Relaxed point defects in Y2Mo4O15 (P21/c)

Each is one defect in a periodic cell, named by the atoms that it adds and removes. Nearby atoms may have rearranged, and its site needn't be the most stable one. Unless it was free, the lattice is the bulk crystal's, which may come from another functional.

Ba in place of one Y atom (BaMo16O60Y7, charge +3), loosely relaxed in r2SCAN:
84
Lattice="-4.0091 0 -10.2215 6.8183 -9.6052 0.0137 -6.8183 -9.6052 -0.0137" pbc="T T T"
O -3.934 -9.815 -10.175
Mo -6.814 -7.198 -10.076
Mo 0.123 -7.152 -9.722
O -2.214 -12.98 -9.384
O -2.372 -3.356 -9.423
O -6.941 -11.23 -9.287
O -0.088 -11.133 -9.118
O -5.94 -8.384 -9.064
O -7.793 -6.12 -9.11
O -3.517 -16.627 -8.943
O -0.724 -5.919 -8.827
Mo -3.567 -18.329 -8.721
O 1.066 -8.353 -8.673
O -3.484 -7.043 -8.738
Mo -3.547 -8.783 -8.61
O -8.742 -9.063 -8.293
O -1.921 -9.235 -8.207
O -4.968 -4.642 -8.1
Y -2.694 -14.647 -7.964
O -4.979 -14.268 -7.973
Y -2.594 -5.086 -7.954
Y -6.668 -9.826 -7.453
Y 0.052 -9.851 -7.245
O 2.598 -9.807 -7.17
O -4.421 -9.36 -7.223
O -0.677 -13.835 -6.996
O -0.652 -4.297 -6.78
Mo 0.998 -13.573 -6.738
O -5.806 -11.741 -6.687
Mo -5.796 -13.485 -6.628
O 1.213 -11.776 -6.554
O -3.315 -3.268 -6.572
O -3.3 -13.035 -6.367
O -2.466 -16.021 -6.24
O -6.842 -7.957 -6.231
O -1.86 -1.107 -6.152
O -2.671 -6.348 -6.095
Mo -3.495 -1.612 -6.115
O -0.318 -7.951 -6.04
O -1.399 -10.895 -5.948
Mo -1.279 -16.847 -5.217
Mo -2.508 -11.997 -5.158
O -5.345 -4.833 -5.224
O -5.292 -14.152 -4.955
Mo -1.466 -7.066 -5.038
O -2.108 -18.16 -4.468
O -3.694 -11.05 -4.275
O 2.796 -11.116 -4.274
O -0.742 -5.721 -4.08
O -0.566 -15.744 -3.981
O -1.602 -12.964 -3.986
O -2.273 -8.193 -3.971
O 1.483 -11.72 -3.797
O 1.282 -7.36 -3.744
O -4.907 -7.37 -3.517
Mo 1.677 -5.704 -3.471
Mo -5.03 -5.648 -3.515
O 0.615 -10.688 -3.429
O -3.397 -5.109 -3.222
O -3.418 -15.379 -3.114
O -6.199 -9.711 -3.121
Y -3.871 -9.323 -2.869
Ba 3.001 -8.918 -2.645
Y -1.435 -14.417 -2.291
Y -1.349 -4.638 -2.2
O 0.889 -14.633 -2.14
O -1.608 -10.167 -2.067
O -0.243 -2.662 -2.144
O 0.897 -5.135 -2.016
Mo -0.062 -0.96 -1.765
O 5.114 -10.068 -1.653
Mo -0.11 -10.82 -1.5
O -4.712 -10.954 -1.328
O -0.448 -12.452 -1.186
O 1.992 -11.004 -1.209
O -3.012 -13.288 -1.063
O -3.82 -8.106 -0.969
O -2.8 -3.478 -0.954
O -1.685 -16.072 -0.786
O -1.637 -6.281 -0.803
O 2.863 -8.015 -0.274
Mo -3.956 -12.129 -0.166
Mo 2.951 -12.03 -0.052
O -6.556 -9.654 -0.016

Ba in place of one Y atom (BaMo16O60Y7, charge +2, atomic moments summing to 0.8 μB), loosely relaxed in r2SCAN:
84
Lattice="-4.0091 0 -10.2215 6.8183 -9.6052 0.0137 -6.8183 -9.6052 -0.0137" pbc="T T T"
Mo -6.836 -7.209 -10.064
O -4.022 -9.973 -9.908
Mo 0.084 -7.217 -9.877
O -2.246 -13.133 -9.439
O -2.369 -3.408 -9.432
O -6.96 -11.265 -9.252
O -0.231 -11.185 -9.228
O -5.92 -8.381 -9.07
O -7.803 -6.15 -9.072
O 0.986 -8.439 -8.854
O -0.718 -6.016 -8.892
O -3.612 -16.618 -8.811
O -3.5 -7.019 -8.82
Mo -3.542 -18.341 -8.722
Mo -3.545 -8.735 -8.526
O -8.676 -8.98 -8.436
O -1.889 -9.135 -8.194
O -4.945 -4.766 -8.175
Y -2.539 -5.13 -7.954
Y -2.653 -14.689 -7.889
O -4.912 -14.244 -7.932
Y -6.67 -9.816 -7.471
Y 0.103 -9.907 -7.369
O 2.633 -9.729 -7.223
O -4.397 -9.193 -7.09
O -0.574 -13.858 -7.006
O -0.622 -4.226 -6.868
Mo 1.117 -13.618 -6.804
O 1.318 -11.799 -6.756
Mo -5.775 -13.423 -6.65
O -5.681 -11.683 -6.744
O -3.311 -3.466 -6.581
O -1.748 -1.194 -6.5
O -3.196 -13.117 -6.255
Mo -3.393 -1.721 -6.263
O -6.831 -7.951 -6.231
O -2.539 -6.532 -6.158
O -2.446 -16.042 -6.143
O -1.346 -10.922 -6.021
O -0.22 -8.163 -5.93
O -5.286 -4.872 -5.26
Mo -1.209 -16.834 -5.154
Mo -2.39 -12.007 -5.124
Mo -1.419 -7.258 -5.013
O -5.391 -13.994 -4.918
O 3.098 -11.206 -4.585
O -1.965 -18.131 -4.328
O -3.592 -11.069 -4.248
O -0.68 -5.931 -4.065
O -0.472 -15.689 -3.966
O 1.705 -7.243 -3.997
O -1.401 -12.864 -3.936
O -2.273 -8.35 -3.929
Mo -4.967 -5.674 -3.555
O -4.906 -7.405 -3.523
Mo 1.829 -5.599 -3.535
O -3.301 -5.206 -3.32
O -3.285 -15.022 -3.203
O 0.15 -10.569 -3.247
O -6.244 -9.78 -3.105
Y -3.951 -9.384 -2.827
Ba 2.916 -9.23 -2.84
O 0.166 -9.315 -2.689
O 1.031 -14.591 -2.163
Y -1.313 -14.367 -2.246
Y -1.31 -4.707 -2.24
O 0.946 -5.254 -2.061
O -0.268 -2.721 -2.055
O 5.05 -10.119 -1.659
Mo -0.124 -0.998 -1.728
O -2.016 -10.384 -1.645
O -4.768 -11.006 -1.31
Mo -0.391 -10.832 -1.262
O 1.801 -11.105 -1.24
O -2.876 -3.507 -1.106
O -2.998 -13.312 -1.032
O -0.49 -12.525 -1.034
O -3.849 -8.089 -0.969
O -1.641 -16.069 -0.837
O -1.669 -6.279 -0.792
O 2.84 -8.004 -0.536
Mo -3.959 -12.155 -0.159
Mo 2.838 -12.128 -0.154
O -6.581 -9.663 -0.041

V in place of one Y atom (Mo16O60VY7, charge +2), loosely relaxed in r2SCAN:
84
Lattice="-4.0091 0 -10.2215 6.8183 -9.6052 0.0137 -6.8183 -9.6052 -0.0137" pbc="T T T"
Mo -6.837 -7.171 -10.084
O -2.268 -12.886 -9.437
O -1.239 -6.162 -9.437
O -2.303 -3.341 -9.399
O -0.025 -11.17 -9.238
O -7.849 -6.079 -9.163
O -6.869 -11.218 -9.149
O 0.62 -8.283 -9.116
O -6.029 -8.353 -8.992
Mo -3.603 -18.315 -8.671
O -3.658 -16.579 -8.735
Mo -3.698 -8.714 -8.585
O -3.708 -6.977 -8.61
O -8.76 -9.108 -8.358
O -2.008 -9.092 -8.393
O -4.909 -14.102 -8.151
Y -2.659 -14.618 -7.967
O -4.915 -4.46 -7.988
Y -2.68 -5.012 -7.947
Y -6.766 -9.86 -7.354
Y 0.01 -9.822 -7.386
O 2.296 -9.343 -7.316
O -4.482 -9.387 -7.178
O -0.627 -4.399 -7.068
O -0.676 -13.889 -6.97
Mo -5.794 -13.553 -6.747
Mo 0.975 -13.475 -6.619
O -5.855 -11.821 -6.577
O 0.985 -11.738 -6.516
O -3.363 -13.124 -6.311
O -1.608 -10.822 -6.171
O -2.607 -16.074 -6.083
O -2.57 -6.285 -6.086
O -3.365 -3.356 -6.112
O -0.341 -8.07 -6.019
O -1.628 -1.155 -6.014
O -7.301 -8.241 -5.801
Mo -2.544 -11.964 -5.23
O 1.408 -4.9 -5.162
O 1.363 -14.411 -5.04
Mo -1.504 -7.203 -5.026
Mo -2.613 -2.192 -5.038
Mo -1.678 -16.951 -4.895
O -3.729 -11.105 -4.26
O -1.463 -12.829 -4.128
O -2.475 -8.342 -4.127
O 3.043 -10.782 -3.972
O -1.559 -3.075 -3.97
O -0.798 -15.811 -3.896
O -0.633 -6.106 -3.903
O 4.091 -8.465 -3.836
O -5.072 -7.464 -3.606
O 1.841 -7.537 -3.587
Mo 1.787 -5.781 -3.549
Mo -4.99 -5.733 -3.498
O -3.361 -14.974 -3.294
O -3.322 -5.356 -3.189
O -6.367 -9.868 -2.966
O 0.958 -9.646 -2.993
Y -4.033 -9.382 -2.847
V 2.779 -9.337 -2.825
Y -1.338 -14.153 -2.321
Y -1.285 -4.606 -2.245
O 0.906 -14.715 -2.136
O -1.696 -9.985 -2.132
O 0.99 -5.12 -2.141
O 4.647 -10.131 -1.934
Mo -0.102 -10.436 -1.664
O -0.202 -12.158 -1.633
Mo -0.482 -0.883 -1.624
O -0.343 -2.608 -1.492
O 2.175 -10.814 -1.298
O 2.899 -8.287 -1.334
O -4.565 -10.908 -1.212
O -2.925 -3.557 -1.057
O -2.844 -13.197 -0.994
O -3.819 -8.029 -1.034
O -1.796 -15.967 -0.936
O -1.623 -6.253 -0.753
Mo 2.94 -12.01 -0.153
O -0.022 -19.18 -0.062
Mo -3.862 -12.082 -0.088
Mo 3.817 -7.263 -0.058
O 0.022 -9.665 -0.002

V in place of one Y atom (Mo16O60VY7, atomic moments summing to 1.8 μB), loosely relaxed in r2SCAN:
84
Lattice="-4.0091 0 -10.2215 6.8183 -9.6052 0.0137 -6.8183 -9.6052 -0.0137" pbc="T T T"
Mo -0.131 -7.188 -10.198
Mo -6.87 -7.148 -10.096
O -2.295 -12.882 -9.383
O -2.308 -3.327 -9.385
O -1.189 -6.095 -9.317
O -6.854 -11.224 -9.158
O -0.005 -11.194 -9.227
O -7.858 -6.04 -9.166
O 0.691 -8.282 -9.054
O -6.077 -8.323 -9.005
Mo -3.639 -18.299 -8.685
O -3.649 -16.561 -8.718
Mo -3.674 -8.724 -8.616
O -3.709 -6.983 -8.631
O -8.791 -9.111 -8.426
O -1.991 -9.097 -8.362
O -4.924 -14.121 -8.098
O -4.94 -4.49 -8.067
Y -2.649 -14.617 -7.92
Y -2.683 -5.017 -7.946
Y -6.788 -9.861 -7.358
Y 0.04 -9.812 -7.408
O 2.328 -9.351 -7.298
O -4.502 -9.416 -7.237
O -0.635 -13.887 -6.953
O -0.648 -4.369 -7.011
Mo -5.806 -13.554 -6.698
Mo 1.034 -13.475 -6.653
O 1.003 -11.738 -6.572
O -5.836 -11.819 -6.543
O -3.341 -13.106 -6.299
O -1.579 -10.811 -6.157
O -3.448 -3.437 -6.198
O -2.592 -16.034 -6.088
O -2.557 -6.327 -6.105
O -1.636 -1.213 -6.13
O -0.308 -8.08 -6.004
O -7.245 -8.227 -5.862
Mo -2.523 -11.949 -5.218
O 1.363 -14.439 -5.061
O 1.414 -4.92 -5.137
Mo -2.635 -2.247 -5.131
Mo -1.495 -7.228 -5.027
Mo -1.62 -16.929 -4.922
O -3.725 -11.099 -4.257
O 3.062 -10.889 -4.152
O -1.458 -12.824 -4.12
O -2.47 -8.373 -4.14
O -1.579 -3.13 -4.026
O -0.747 -15.791 -3.874
O 4.186 -8.413 -3.94
O -0.655 -6.124 -3.899
O -5.065 -7.494 -3.622
O 1.834 -7.52 -3.475
Mo -5.015 -5.758 -3.517
Mo 1.793 -5.783 -3.493
O -3.364 -14.94 -3.242
O -3.34 -5.384 -3.231
O -6.352 -9.875 -2.983
O 0.824 -9.772 -2.987
Y -4.017 -9.39 -2.827
V 2.843 -9.358 -2.762
Y -1.313 -14.168 -2.3
Y -1.329 -4.575 -2.285
O 0.939 -14.735 -2.12
O -1.811 -10.023 -2.076
O 0.941 -5.085 -2.127
O 4.65 -10.106 -1.993
Mo -0.169 -10.448 -1.69
O -0.214 -12.19 -1.647
Mo -0.493 -0.869 -1.649
O -0.381 -2.595 -1.496
O -4.595 -10.906 -1.2
O 2.181 -10.814 -1.214
O 2.963 -8.127 -1.168
O -2.871 -13.19 -1.005
O 3.849 -13.183 -1.049
O -3.876 -8.001 -1.035
O -1.719 -15.878 -0.858
O -1.658 -6.248 -0.787
O -0.046 -19.16 -0.091
Mo -3.869 -12.077 -0.087
Mo 2.921 -12.025 -0.121
O 0.019 -9.61 -0.02

V in place of one Y atom (Mo16O60VY7, charge -2, atomic moments summing to 1.8 μB), loosely relaxed in r2SCAN:
84
Lattice="-4.0091 0 -10.2215 6.8183 -9.6052 0.0137 -6.8183 -9.6052 -0.0137" pbc="T T T"
Mo -0.098 -7.156 -10.16
Mo -6.889 -7.145 -10.117
O -2.339 -12.882 -9.393
O -2.305 -3.323 -9.369
O -1.207 -6.079 -9.314
O -6.886 -11.198 -9.213
O -0.066 -11.166 -9.217
O -7.839 -6.004 -9.192
O -6.092 -8.31 -9.023
O 0.722 -8.234 -8.991
Mo -3.63 -18.27 -8.658
O -3.605 -16.522 -8.731
O -3.709 -6.982 -8.667
Mo -3.65 -8.72 -8.638
O -8.761 -9.078 -8.386
O -1.971 -9.085 -8.354
O -4.925 -14.131 -8.091
O -4.941 -4.561 -8.074
Y -2.612 -14.605 -7.9
Y -2.714 -5.03 -7.939
Y -6.803 -9.826 -7.384
Y 0.08 -9.822 -7.393
O -4.503 -9.421 -7.273
O 2.342 -9.356 -7.271
O -0.662 -13.851 -6.983
O -0.659 -4.361 -7.018
Mo -5.815 -13.536 -6.711
Mo 1.048 -13.46 -6.663
O -5.838 -11.797 -6.6
O 0.996 -11.706 -6.54
O -3.351 -13.072 -6.311
O -3.408 -3.455 -6.259
O -1.584 -10.781 -6.15
O -1.599 -1.222 -6.153
O -2.581 -16.019 -6.083
O -2.576 -6.382 -6.127
O -0.295 -8.078 -5.999
O -7.203 -8.212 -5.876
Mo -2.518 -11.934 -5.224
Mo -2.564 -2.305 -5.166
O 1.368 -14.406 -5.069
O 1.408 -4.842 -5.131
Mo -1.497 -7.241 -5.028
Mo -1.576 -16.907 -4.924
O -3.721 -11.085 -4.259
O -1.466 -12.814 -4.121
O 3.158 -10.992 -4.132
O -2.426 -8.399 -4.104
O -1.474 -3.202 -4.104
O -0.693 -15.771 -3.862
O 4.257 -8.375 -3.944
O -0.681 -6.094 -3.94
O -5.014 -7.483 -3.672
O 1.728 -7.456 -3.554
Mo 1.784 -5.754 -3.497
Mo -5.043 -5.732 -3.523
O -3.347 -14.968 -3.231
O -3.342 -5.341 -3.223
O -6.304 -9.883 -3.026
O 0.469 -9.894 -3.048
Y -4.057 -9.36 -2.842
V 3.113 -9.533 -2.65
Y -1.316 -14.18 -2.299
Y -1.356 -4.576 -2.295
O 0.934 -14.665 -2.113
O 0.911 -5.109 -2.113
O 4.813 -10.174 -1.931
O -2.035 -10.096 -1.901
Mo -0.339 -10.485 -1.662
O -0.322 -12.233 -1.568
Mo -0.312 -0.939 -1.607
O -0.34 -2.691 -1.472
O 2.148 -10.865 -1.253
O -4.765 -10.896 -1.193
O -2.958 -13.159 -1.061
O 3.062 -8.127 -1.136
O 3.854 -13.187 -1.018
O -3.934 -7.995 -1.025
O -1.685 -15.818 -0.802
O -1.668 -6.289 -0.834
Mo -3.925 -12.054 -0.115
Mo 2.889 -12.031 -0.121
O -0.014 -19.152 -0.027
O 0.036 -9.556 -0.046

V in place of one Y atom (Mo16O60VY7, charge -4, atomic moments summing to 3.6 μB), loosely relaxed in r2SCAN:
84
Lattice="-4.0091 0 -10.2215 6.8183 -9.6052 0.0137 -6.8183 -9.6052 -0.0137" pbc="T T T"
O -4.023 -19.159 -10.212
Mo -0.057 -7.131 -10.152
Mo -6.884 -7.134 -10.12
O -2.35 -12.847 -9.426
O -2.295 -3.329 -9.356
O -1.194 -6.056 -9.343
O -6.887 -11.201 -9.23
O -0.067 -11.155 -9.244
O -7.805 -5.961 -9.213
O -6.087 -8.283 -9.013
O 0.749 -8.185 -8.954
O -3.538 -16.505 -8.768
Mo -3.656 -8.718 -8.664
O -3.664 -6.965 -8.676
Mo -3.631 -18.262 -8.641
O -8.735 -9.084 -8.356
O -1.947 -9.093 -8.38
O -4.919 -14.184 -8.094
O -4.921 -4.579 -8.067
Y -2.605 -14.592 -7.921
Y -2.685 -5.044 -7.916
Y -6.804 -9.839 -7.397
Y 0.068 -9.812 -7.418
O -4.505 -9.499 -7.321
O 2.331 -9.378 -7.256
O -0.68 -13.831 -7.001
O -0.662 -4.413 -7.013
Mo -5.796 -13.558 -6.702
Mo 1.055 -13.442 -6.674
O -5.895 -11.81 -6.566
O 0.963 -11.686 -6.528
O -3.375 -13.053 -6.332
O -3.404 -3.425 -6.265
O -1.601 -10.767 -6.153
O -2.548 -16.018 -6.094
O -2.591 -6.403 -6.09
O -1.602 -1.188 -6.122
O -0.303 -8.09 -5.987
O -7.157 -8.196 -5.887
Mo -2.544 -11.917 -5.237
Mo -2.563 -2.287 -5.156
O 1.376 -14.386 -5.079
O 1.436 -4.893 -5.119
Mo -1.5 -7.265 -5.003
Mo -1.536 -16.899 -4.935
O -3.75 -11.066 -4.282
O -1.501 -12.797 -4.121
O 3.155 -10.976 -4.125
O -2.417 -8.431 -4.076
O -1.47 -3.198 -4.106
O -0.657 -15.76 -3.868
O 4.317 -8.379 -3.948
O -0.671 -6.131 -3.913
O -4.975 -7.465 -3.697
O 1.764 -7.521 -3.538
Mo 1.793 -5.804 -3.495
Mo -5.038 -5.71 -3.533
O -3.319 -15.009 -3.22
O -3.319 -5.323 -3.226
O 0.257 -9.899 -3.091
O -6.311 -9.816 -2.998
Y -4.093 -9.359 -2.827
V 3.176 -9.504 -2.654
Y -1.326 -14.174 -2.308
Y -1.348 -4.566 -2.293
O 0.938 -14.61 -2.133
O 0.927 -5.104 -2.125
O 4.809 -10.217 -1.919
O -2.177 -10.163 -1.818
Mo -0.436 -10.497 -1.65
Mo -0.276 -0.969 -1.574
O -0.385 -12.254 -1.511
O -0.373 -2.737 -1.411
O 2.156 -10.852 -1.314
O -4.82 -10.928 -1.2
O -2.987 -13.178 -1.07
O 3.139 -8.119 -1.137
O 3.831 -13.197 -1.024
O -3.948 -7.977 -1.015
O -1.636 -15.789 -0.783
O -1.654 -6.303 -0.849
Mo 2.885 -12.004 -0.159
Mo -3.936 -12.058 -0.123
O 0.021 -9.514 -0.103

V in place of one Y atom (Mo16O60VY7, charge -1, atomic moments summing to 2.7 μB), loosely relaxed in r2SCAN:
84
Lattice="-4.0091 0 -10.2215 6.8183 -9.6052 0.0137 -6.8183 -9.6052 -0.0137" pbc="T T T"
Mo -0.118 -7.179 -10.183
Mo -6.899 -7.147 -10.107
O -2.323 -12.911 -9.373
O -2.32 -3.322 -9.374
O -1.204 -6.095 -9.316
O -6.892 -11.204 -9.187
O -0.042 -11.199 -9.19
O -7.856 -6.019 -9.167
O -6.103 -8.317 -9.02
O 0.713 -8.266 -9.029
Mo -3.638 -18.279 -8.665
O -3.648 -16.538 -8.725
O -3.729 -6.969 -8.668
Mo -3.654 -8.708 -8.629
O -8.781 -9.076 -8.397
O -1.971 -9.061 -8.346
O -4.934 -14.113 -8.102
O -4.95 -4.491 -8.087
Y -2.694 -5.033 -7.952
Y -2.66 -14.627 -7.907
Y -6.799 -9.828 -7.366
Y 0.065 -9.798 -7.405
O -4.504 -9.398 -7.259
O 2.335 -9.347 -7.277
O -0.635 -13.862 -6.964
O -0.673 -4.326 -7.031
Mo -5.826 -13.515 -6.722
Mo 1.038 -13.469 -6.664
O -5.825 -11.778 -6.59
O 1.031 -11.733 -6.569
O -3.328 -13.078 -6.318
O -1.558 -10.794 -6.158
O -3.428 -3.5 -6.225
O -1.622 -1.25 -6.173
O -2.592 -16.015 -6.09
O -2.572 -6.377 -6.137
O -0.29 -8.073 -5.991
O -7.237 -8.226 -5.86
Mo -2.502 -11.94 -5.227
Mo -2.569 -2.327 -5.163
O 1.352 -14.43 -5.076
O 1.395 -4.816 -5.147
Mo -1.497 -7.23 -5.031
Mo -1.608 -16.91 -4.917
O -3.7 -11.095 -4.256
O -1.438 -12.822 -4.137
O 3.156 -11.017 -4.125
O -2.447 -8.374 -4.11
O -1.473 -3.204 -4.092
O -0.711 -15.772 -3.867
O 4.209 -8.372 -3.945
O -0.701 -6.072 -3.94
O -5.046 -7.476 -3.62
O 1.711 -7.404 -3.579
Mo -5.042 -5.739 -3.515
Mo 1.782 -5.71 -3.509
O -3.345 -14.933 -3.25
O -3.372 -5.334 -3.24
O -6.285 -9.912 -3.042
O 0.616 -9.855 -2.994
Y -4.02 -9.384 -2.828
V 3.071 -9.56 -2.652
Y -1.339 -14.176 -2.3
Y -1.326 -4.571 -2.278
O 0.931 -14.726 -2.104
O 0.915 -5.071 -2.115
O -1.957 -10.072 -1.953
O 4.812 -10.143 -1.951
Mo -0.274 -10.479 -1.662
O -0.28 -12.23 -1.606
Mo -0.325 -0.918 -1.629
O -0.334 -2.661 -1.483
O -4.731 -10.883 -1.181
O 2.175 -10.886 -1.212
O 3.017 -8.139 -1.15
O -2.942 -13.153 -1.043
O -3.933 -7.993 -1.026
O -2.95 -3.603 -1.023
O -1.709 -15.843 -0.831
O -1.683 -6.278 -0.82
Mo -3.921 -12.055 -0.1
Mo 2.911 -12.06 -0.093
O -0.011 -19.146 -0.045
O 0.038 -9.58 -0.019

V in place of one Y atom (Mo16O60VY7, charge +1, atomic moments summing to 0.9 μB), loosely relaxed in r2SCAN:
84
Lattice="-4.0091 0 -10.2215 6.8183 -9.6052 0.0137 -6.8183 -9.6052 -0.0137" pbc="T T T"
Mo -6.854 -7.16 -10.09
O -2.276 -12.885 -9.395
O -1.213 -6.122 -9.367
O -2.313 -3.324 -9.401
O 0 -11.196 -9.234
O -7.857 -6.063 -9.161
O -6.861 -11.221 -9.149
O 0.634 -8.295 -9.107
O -6.051 -8.34 -8.998
Mo -3.631 -18.305 -8.686
O -3.663 -16.568 -8.724
Mo -3.697 -8.714 -8.588
O -3.707 -6.978 -8.616
O -8.785 -9.109 -8.405
O -2.014 -9.106 -8.368
O -4.911 -14.105 -8.121
O -4.946 -4.486 -8.044
Y -2.652 -14.626 -7.923
Y -2.691 -4.997 -7.944
Y -6.788 -9.861 -7.351
Y 0.02 -9.815 -7.403
O 2.304 -9.344 -7.315
O -4.505 -9.38 -7.188
O -0.646 -4.353 -7.052
O -0.654 -13.903 -6.942
Mo -5.805 -13.538 -6.729
Mo 1.01 -13.481 -6.638
O -5.827 -11.804 -6.563
O 0.985 -11.744 -6.559
O -3.334 -13.118 -6.294
O -1.591 -10.811 -6.156
O -3.434 -3.418 -6.18
O -2.621 -16.082 -6.061
O -2.567 -6.301 -6.103
O -1.631 -1.209 -6.096
O -0.331 -8.075 -6.021
O -7.303 -8.256 -5.802
Mo -2.525 -11.954 -5.215
O 1.4 -4.887 -5.158
Mo -2.637 -2.237 -5.107
O 1.364 -14.437 -5.049
Mo -1.507 -7.215 -5.035
Mo -1.674 -16.963 -4.877
O -3.727 -11.102 -4.254
O -1.447 -12.812 -4.11
O 3.061 -10.849 -4.113
O -2.485 -8.358 -4.144
O -1.59 -3.121 -4.006
O -0.79 -15.812 -3.881
O -0.655 -6.115 -3.911
O 4.136 -8.46 -3.818
O -5.086 -7.486 -3.613
O 1.832 -7.499 -3.582
Mo -5.006 -5.751 -3.506
Mo 1.792 -5.766 -3.533
O -3.357 -14.94 -3.274
O -3.335 -5.387 -3.2
O -6.384 -9.874 -2.969
O 0.953 -9.686 -2.951
Y -4.032 -9.382 -2.844
V 2.827 -9.38 -2.75
Y -1.334 -14.163 -2.31
Y -1.306 -4.595 -2.277
O 0.914 -14.721 -2.133
O -1.726 -9.991 -2.121
O 0.955 -5.103 -2.14
O 4.608 -10.135 -1.957
Mo -0.121 -10.433 -1.666
O -0.196 -12.161 -1.628
Mo -0.515 -0.877 -1.636
O -0.371 -2.598 -1.492
O 2.207 -10.826 -1.263
O 2.895 -8.162 -1.269
O -4.563 -10.901 -1.212
O -2.853 -13.192 -0.992
O -3.845 -8.016 -1.038
O -2.945 -3.595 -1.041
O -1.763 -15.925 -0.901
O -1.642 -6.252 -0.768
O -0.048 -19.171 -0.086
Mo -3.863 -12.076 -0.087
Mo 2.941 -12.034 -0.129
O 0.02 -9.646 -0.002
Mo 3.83 -7.218 -0.028

V in place of one Y atom (Mo16O60VY7, charge +3, atomic moments summing to 0.9 μB), loosely relaxed in r2SCAN:
84
Lattice="-4.0091 0 -10.2215 6.8183 -9.6052 0.0137 -6.8183 -9.6052 -0.0137" pbc="T T T"
O -3.988 -9.66 -10.202
Mo -6.826 -7.158 -10.097
O -2.279 -12.87 -9.449
O -1.231 -6.149 -9.423
O -2.302 -3.343 -9.394
O -0.02 -11.185 -9.282
O -6.873 -11.21 -9.175
O -7.848 -6.069 -9.186
O 0.602 -8.296 -9.121
O -6.021 -8.335 -8.995
Mo -3.62 -18.312 -8.684
O -3.673 -16.576 -8.725
O -3.685 -6.968 -8.553
Mo -3.705 -8.704 -8.549
O -8.776 -9.107 -8.38
O -2.022 -9.117 -8.358
O -4.91 -14.082 -8.176
Y -2.656 -14.618 -7.987
O -4.913 -4.484 -7.99
Y -2.659 -4.995 -7.921
Y 0.008 -9.858 -7.401
Y -6.785 -9.838 -7.383
O 2.289 -9.351 -7.33
O -4.506 -9.355 -7.145
O -0.591 -4.355 -7.052
O -0.685 -13.905 -6.973
Mo -5.757 -13.505 -6.765
Mo 0.97 -13.498 -6.63
O -5.821 -11.778 -6.629
O 0.993 -11.761 -6.537
O -3.396 -13.15 -6.303
O -1.601 -10.867 -6.167
O -2.608 -16.052 -6.091
O -3.345 -3.356 -6.133
O -0.325 -8.131 -6
O -2.463 -6.257 -6.032
O -1.622 -1.157 -6.013
O -7.351 -8.262 -5.753
Mo -2.559 -11.986 -5.224
O 1.39 -14.429 -5.052
O 1.393 -4.835 -5.108
Mo -1.454 -7.25 -4.993
Mo -2.617 -2.19 -5.05
Mo -1.707 -16.923 -4.882
O -3.739 -11.106 -4.271
O -1.502 -12.854 -4.101
O -2.475 -8.369 -4.135
O 3.03 -10.761 -3.983
O -1.574 -3.081 -3.977
O -0.806 -15.79 -3.9
O 3.994 -8.385 -3.788
O -0.495 -6.238 -3.815
O 1.929 -7.628 -3.696
O -5.08 -7.466 -3.608
Mo 1.758 -5.746 -3.566
Mo -4.957 -5.739 -3.51
O -3.384 -15.033 -3.319
O -3.271 -5.396 -3.215
O -6.399 -9.877 -2.972
O 0.905 -9.603 -2.939
Y -4.058 -9.391 -2.845
V 2.74 -9.42 -2.747
Y -1.305 -14.149 -2.286
O 0.947 -14.694 -2.156
O 1.035 -5.048 -2.161
Y -1.298 -4.607 -2.247
O -1.75 -9.995 -2.092
O 4.597 -10.1 -1.962
O -0.218 -12.155 -1.586
Mo -0.157 -10.431 -1.623
Mo -0.523 -0.868 -1.633
O -0.396 -2.592 -1.49
O 2.175 -10.813 -1.346
O 2.846 -8.269 -1.317
O -4.593 -10.915 -1.218
O -2.955 -3.583 -1.075
O -1.81 -15.978 -0.951
O -2.871 -13.206 -1.022
O -3.801 -8.016 -1.049
O -1.6 -6.239 -0.756
Mo 2.931 -12.021 -0.176
O -0.051 -19.163 -0.087
Mo -3.873 -12.085 -0.1
Mo 3.803 -7.261 -0.054
